Relaxed surfaces of SnCa3Te4 (R-3m)

Miller indices refer to the conventional cell with roughly a = 4.5 Å, c = 44.0 Å. A slab's termination, or an adsorbate's site, needn't be the most stable one. Unless it was free, the lattice is the bulk crystal's, which may come from another functional.

A (01-18) slab (12 Ca, 4 Sn and 16 Te atoms), relaxed in r2SCAN+rVV10:
32
Lattice="4.4919 0 0 0 18.0436 0 0 0 24.6041" pbc="T T F"
Te 2.246 2.31 7.47
Te 2.246 6.755 7.452
Te 2.246 11.229 7.487
Te 2.246 15.886 7.487
Ca 0 8.979 7.642
Ca 0 0.088 7.68
Ca 0 4.539 7.676
Sn 0 13.632 7.663
Sn 2.246 11.217 10.506
Te 0 13.598 10.635
Ca 2.246 15.871 10.626
Ca 2.246 2.313 10.671
Ca 2.246 6.794 10.655
Te 0 9.025 10.727
Te 0 0.074 10.765
Te 0 4.567 10.786
Te 2.246 2.314 13.839
Te 2.246 15.864 13.818
Ca 0 0.075 13.934
Te 2.246 11.406 13.877
Ca 0 13.638 13.949
Ca 0 4.561 13.978
Te 2.246 6.833 13.969
Sn 0 9.215 14.098
Ca 2.246 2.3 16.924
Sn 2.246 6.799 16.941
Ca 2.246 15.892 16.929
Ca 2.246 11.452 16.962
Te 0 0.078 17.134
Te 0 4.545 17.117
Te 0 9.203 17.117
Te 0 13.676 17.152

A (01-15) slab (18 Ca, 6 Sn and 24 Te atoms), relaxed in r2SCAN+rVV10:
48
Lattice="8.9839 0 0 2.246 16.1243 0 0 0 25.7054" pbc="T T F"
Sn 2.228 15.616 7.677
Te 9.028 13.746 7.929
Te 4.462 13.77 7.931
Ca 6.737 11.594 8.537
Ca 2.257 11.623 8.584
Te 4.505 9.411 8.811
Te 8.979 9.417 8.799
Ca 2.239 7.295 9.406
Ca 6.749 7.288 9.414
Te 4.49 5.093 9.679
Te 8.985 5.059 9.675
Ca 2.282 2.942 10.244
Ca 6.699 2.944 10.243
Te 8.984 0.691 10.465
Te 4.491 0.714 10.576
Sn 4.585 14.527 10.884
Sn 8.916 14.517 10.942
Te 6.738 12.359 11.508
Te 2.241 12.35 11.571
Ca 9 10.156 11.932
Ca 4.477 10.147 11.989
Te 2.233 7.926 12.431
Te 6.754 7.94 12.432
Ca 4.492 5.716 12.853
Ca 8.984 5.716 12.853
Te 2.23 3.491 13.274
Te 6.751 3.506 13.274
Ca 4.507 1.284 13.716
Ca 8.968 1.276 13.774
Te 8.989 15.206 14.134
Te 4.492 15.197 14.197
Sn 2.314 13.039 14.763
Sn 6.645 13.029 14.821
Te 4.493 10.717 15.129
Te 8.983 10.74 15.241
Ca 2.285 8.488 15.462
Ca 6.702 8.49 15.461
Te 4.493 6.339 16.027
Te 8.983 6.373 16.031
Ca 2.235 4.144 16.291
Ca 6.745 4.137 16.299
Te 4.479 2.021 16.895
Te 8.989 2.015 16.907
Ca 8.973 15.933 17.122
Ca 4.493 15.962 17.169
Te 2.202 13.81 17.776
Te 6.768 13.786 17.774
Sn 9.002 11.94 18.029

A (0 1 -1 11) slab (24 Ca, 8 Sn and 32 Te atoms), relaxed in r2SCAN+rVV10:
64
Lattice="8.9839 0 0 2.246 20.5284 0 0 0 26.2107" pbc="T T F"
Sn 8.983 0.558 7.659
Te 2.194 2.43 7.808
Te 6.789 2.432 7.813
Ca 4.492 4.55 8.365
Ca 8.984 4.564 8.371
Te 2.262 6.785 8.536
Te 6.722 6.789 8.532
Ca 4.491 8.913 9.13
Ca 8.985 8.899 9.122
Te 2.243 11.129 9.32
Te 6.741 11.14 9.336
Ca 4.482 13.262 9.821
Ca 8.994 13.264 9.823
Te 6.737 15.493 9.913
Te 2.246 15.448 9.966
Sn 4.621 17.742 10.298
Sn 8.856 17.74 10.296
Te 2.245 20.101 10.529
Te 6.739 19.985 10.599
Ca 2.267 1.774 10.871
Ca 6.717 1.776 10.874
Te 4.49 3.984 11.389
Te 8.987 3.982 11.413
Ca 2.24 6.2 11.684
Ca 6.745 6.198 11.683
Te 4.49 8.398 12.178
Te 8.986 8.402 12.172
Ca 2.247 10.588 12.499
Ca 6.737 10.561 12.485
Te 4.516 12.838 12.951
Te 8.96 12.838 12.952
Sn 2.246 15.131 13.009
Sn 6.738 15.114 13.202
Te 4.468 17.407 13.26
Te 9.008 17.407 13.258
Ca 2.247 19.684 13.725
Ca 6.737 19.656 13.712
Te 2.248 1.318 14.033
Te 6.736 1.314 14.038
Ca 4.498 3.517 14.527
Ca 8.977 3.519 14.528
Te 2.248 5.733 14.822
Te 6.735 5.734 14.797
Ca 4.471 7.942 15.34
Ca 9.005 7.941 15.336
Te 2.245 10.259 15.611
Te 6.739 10.144 15.681
Sn 4.363 12.503 15.913
Sn 9.112 12.505 15.914
Te 6.737 14.797 16.245
Te 2.247 14.752 16.297
Ca 4.502 16.983 16.39
Ca 8.974 16.981 16.388
Te 2.243 19.105 16.875
Te 6.741 19.116 16.891
Ca 2.247 0.804 17.08
Ca 6.737 0.817 17.089
Te 4.476 2.931 17.675
Te 9 2.928 17.679
Ca 2.246 5.166 17.845
Ca 6.737 5.152 17.839
Te 4.544 7.286 18.402
Te 8.933 7.285 18.398
Sn 6.739 9.159 18.551

A (01-12) slab (9 Ca, 3 Sn and 12 Te atoms), relaxed in r2SCAN+rVV10:
24
Lattice="4.4919 0 0 0 14.9894 0 0 0 28.439" pbc="T T F"
Te 0 11.789 7.385
Ca 2.246 9.991 8.53
Te 0 7.938 9.403
Sn 0 13.126 9.814
Ca 2.246 6.029 10.482
Te 0 3.983 11.336
Te 2.246 11.621 11.261
Ca 0 9.433 12.216
Ca 2.246 2.097 12.461
Te 2.246 7.465 13.219
Te 0 0.082 13.407
Ca 0 5.476 14.22
Sn 2.246 12.97 14.22
Te 0 10.869 15.032
Te 2.246 3.486 15.22
Ca 2.246 8.855 15.978
Ca 0 1.518 16.223
Te 0 6.968 17.103
Te 2.246 14.32 17.178
Ca 2.246 4.922 17.957
Sn 0 12.815 18.625
Te 0 3.013 19.036
Ca 2.246 0.96 19.909
Te 0 14.151 21.054
